Relaxed point defects in Zr6Ga2C (P21/c)

Each is one defect in a periodic cell, named by the atoms that it adds and removes. Nearby atoms may have rearranged, and its site needn't be the most stable one. Unless it was free, the lattice is the bulk crystal's, which may come from another functional.

Nb in place of one Zr atom (C8Ga16NbZr47, net moment 7.2 μB), relaxed in r2SCAN:
72
Lattice="-11.5834 0 0.0138 -5.5952 7.0729 8.7165 22.7737 0 -17.4467" pbc="T T T"
Zr 10.581 0.201 -15.198
Zr 16.359 0.206 -15.2
Zr 7.558 1.437 -13.498
Zr 13.352 1.419 -13.528
Zr 10.359 2.359 -12.677
Zr 16.136 2.363 -12.685
Ga 14.649 0.794 -10.951
Ga 8.861 0.792 -10.949
Zr 7.765 3.341 -10.855
Zr 13.553 3.345 -10.877
Ga 16.713 4.331 -10.858
Ga 10.919 4.329 -10.84
Zr 10.553 2.113 -9.15
Zr 4.754 2.123 -9.139
Zr 9.418 5.921 -9.09
Zr 15.269 5.924 -9.109
C -0.191 0.002 -8.703
C 5.597 0.01 -8.719
Zr 1.76 1.181 -8.309
Zr 7.548 1.184 -8.317
Zr 6.455 4.953 -8.295
Zr 12.245 4.977 -8.3
Ga 0.272 2.763 -6.585
Ga 6.062 2.752 -6.583
Zr 3.436 3.74 -6.558
Zr 9.217 3.74 -6.585
Zr -0.82 0.21 -6.485
Zr 4.971 0.2 -6.498
Ga 2.347 6.295 -6.476
Ga 8.115 6.313 -6.522
Zr -3.832 1.421 -4.774
Zr 1.954 1.425 -4.776
Zr 0.854 4.716 -4.751
Zr 6.632 4.724 -4.764
C 8.588 3.546 -4.373
C 2.791 3.532 -4.336
Zr -1.044 2.364 -3.956
Zr 4.743 2.358 -3.939
Zr 3.636 5.638 -3.91
Zr 9.427 5.665 -3.95
Ga -2.528 0.791 -2.219
Ga 3.251 0.782 -2.21
Zr 0.628 6.892 -2.22
Zr 6.429 6.863 -2.223
Zr 2.151 3.302 -2.096
Zr -3.613 3.35 -2.143
Ga -0.466 4.336 -2.139
Ga 5.332 4.305 -2.107
Zr -6.689 2.091 -0.383
Zr -0.811 2.127 -0.442
Zr -1.948 5.896 -0.398
Zr 3.847 5.907 -0.402
C -11.544 0.02 0.022
C -5.785 0.005 0.012
Nb -9.679 1.097 0.363
Zr -3.841 1.183 0.409
Zr -4.942 4.965 0.438
Zr 0.846 4.973 0.417
Ga -11.05 2.73 2.082
Ga -5.339 2.758 2.136
Zr -8.003 3.694 2.124
Zr -2.13 3.733 2.143
Ga -9.041 6.281 2.233
Ga -3.248 6.285 2.232
Zr -10.544 4.708 3.951
Zr -4.735 4.717 3.958
C -14.374 3.54 4.372
C -8.588 3.534 4.353
Zr -7.752 5.645 4.786
Zr -1.948 5.653 4.793
Zr -10.761 6.877 6.5
Zr -4.95 6.88 6.499

Nb in place of one Ga atom (C8Ga15NbZr48, net moment 5.8 μB), relaxed in r2SCAN:
72
Lattice="-11.5834 0 0.0138 -5.5952 7.0729 8.7165 22.7737 0 -17.4467" pbc="T T T"
Zr 10.556 0.235 -15.229
Zr 16.341 0.193 -15.235
Zr 7.567 1.442 -13.563
Zr 13.349 1.418 -13.517
C 14.172 3.534 -13.08
Zr 16.124 2.366 -12.698
Zr 10.331 2.299 -12.633
Nb 8.816 0.576 -10.96
Ga 14.652 0.794 -10.955
Zr 7.779 3.208 -10.869
Zr 13.558 3.339 -10.867
Ga 16.744 4.307 -10.858
Ga 10.927 4.318 -10.841
Zr 10.482 2.082 -9.158
Zr 4.689 2.151 -9.099
Zr 9.426 5.898 -9.137
Zr 15.228 5.889 -9.143
C 5.543 0.023 -8.685
Zr 1.742 1.188 -8.298
Zr 7.507 1.159 -8.314
Zr 6.429 4.964 -8.29
Zr 12.211 4.952 -8.304
Ga 0.268 2.761 -6.567
Ga 6.066 2.752 -6.577
Zr 3.438 3.737 -6.567
Zr 9.232 3.758 -6.583
Zr -0.804 0.186 -6.463
Zr 4.932 0.207 -6.468
Ga 2.333 6.278 -6.54
Ga 8.121 6.288 -6.511
Zr -3.813 1.435 -4.776
Zr 1.963 1.439 -4.778
Zr 0.874 4.746 -4.753
Zr 6.671 4.707 -4.756
C -2.967 3.545 -4.352
C 2.796 3.545 -4.352
Zr -1.022 2.376 -3.95
Zr 4.76 2.362 -3.958
Zr 3.757 5.624 -4.017
Zr 9.458 5.663 -3.953
Ga -2.522 0.779 -2.235
Ga 3.243 0.798 -2.237
Zr 6.43 6.881 -2.197
Zr 0.512 6.959 -2.216
Zr -3.591 3.333 -2.13
Zr 2.202 3.381 -2.138
Ga -0.449 4.338 -2.117
Ga 5.375 4.303 -2.123
Zr -6.647 2.103 -0.421
Zr -0.857 2.127 -0.416
Zr -1.979 5.898 -0.387
Zr 3.883 5.888 -0.368
C -0.011 0.004 -0.012
C -5.77 7.07 0.037
Zr -9.644 1.181 0.396
Zr -3.85 1.182 0.387
Zr -4.933 4.954 0.44
Zr 0.819 5.001 0.438
Ga -5.347 2.748 2.125
Ga -11.096 2.774 2.129
Zr -7.979 3.738 2.135
Zr -2.133 3.76 2.156
Ga -3.281 6.295 2.243
Ga -9.047 6.294 2.26
Zr -10.551 4.715 3.977
Zr -4.743 4.701 3.967
C -2.792 3.557 4.346
Zr -7.738 5.639 4.785
Zr -1.952 5.654 4.796
Zr -10.759 6.873 6.493
Zr -4.986 6.889 6.482
C -11.393 7.066 8.711

Nb in place of one C atom (C7Ga16NbZr48, net moment 0.3 μB), relaxed in r2SCAN:
72
Lattice="-11.5834 0 0.0138 -5.5952 7.0729 8.7165 22.7737 0 -17.4467" pbc="T T T"
Zr 16.429 0.198 -15.244
Zr 10.084 0.38 -14.762
Zr 13.298 1.394 -13.573
Zr 7.534 1.428 -13.498
C 14.175 3.518 -13.099
Zr 16.107 2.358 -12.705
Zr 10.316 2.417 -12.616
Ga 14.616 0.782 -10.99
Ga 8.841 0.776 -10.931
Zr 7.731 3.303 -10.901
Zr 13.527 3.326 -10.895
Ga 16.701 4.33 -10.889
Ga 10.915 4.363 -10.846
Zr 4.726 2.08 -9.185
Zr 10.509 2.123 -9.162
Zr 9.426 5.969 -9.135
Zr 15.219 5.751 -9.038
C 11.373 0.011 -8.755
Zr 6.581 4.561 -8.403
Zr 1.736 1.185 -8.344
Zr 7.52 1.168 -8.321
Zr 12.238 4.916 -8.337
Nb 6.013 7.072 -7.934
Ga 0.272 2.715 -6.594
Zr 3.404 3.71 -6.554
Zr 9.267 3.73 -6.58
Ga 8.246 6.314 -6.607
Zr -0.849 0.176 -6.526
Zr 4.944 0.168 -6.503
Ga 6.014 2.682 -6.541
Ga 2.133 6.214 -6.448
Zr 6.597 4.82 -4.907
Zr -3.833 1.411 -4.768
Zr 1.936 1.387 -4.772
Zr 0.78 4.655 -4.753
C 2.777 3.498 -4.382
C 8.547 3.548 -4.389
Zr -1.064 2.32 -3.959
Zr 4.764 2.368 -3.99
Zr 9.383 5.66 -3.984
Zr 3.551 5.602 -3.847
Ga 3.337 0.816 -2.271
Zr 0.603 6.882 -2.251
Zr 6.378 6.916 -2.271
Zr -3.626 3.307 -2.174
Zr 2.149 3.38 -2.187
Ga 5.381 4.348 -2.197
Ga -0.496 4.366 -2.183
Ga -2.426 0.75 -2.136
Zr -6.488 2.119 -0.488
Zr -0.791 2.284 -0.446
Zr -1.962 5.901 -0.417
Zr 3.84 5.85 -0.422
C -0.014 7.07 -0.019
Zr -3.732 1.14 0.437
Zr -9.242 1.628 0.351
Zr -4.931 4.981 0.386
Zr 0.83 4.977 0.417
Ga -11.182 2.697 2.106
Ga -5.272 2.776 2.09
Zr -2.204 3.741 2.14
Zr -7.863 3.802 2.17
Ga -9.073 6.291 2.237
Ga -3.283 6.294 2.205
Zr -10.527 4.689 3.939
Zr -4.784 4.757 3.952
C -2.838 3.572 4.352
Zr -7.76 5.659 4.803
Zr -1.981 5.663 4.782
Zr -10.686 6.87 6.508
Zr -4.853 6.862 6.547
C -11.325 7.061 8.708
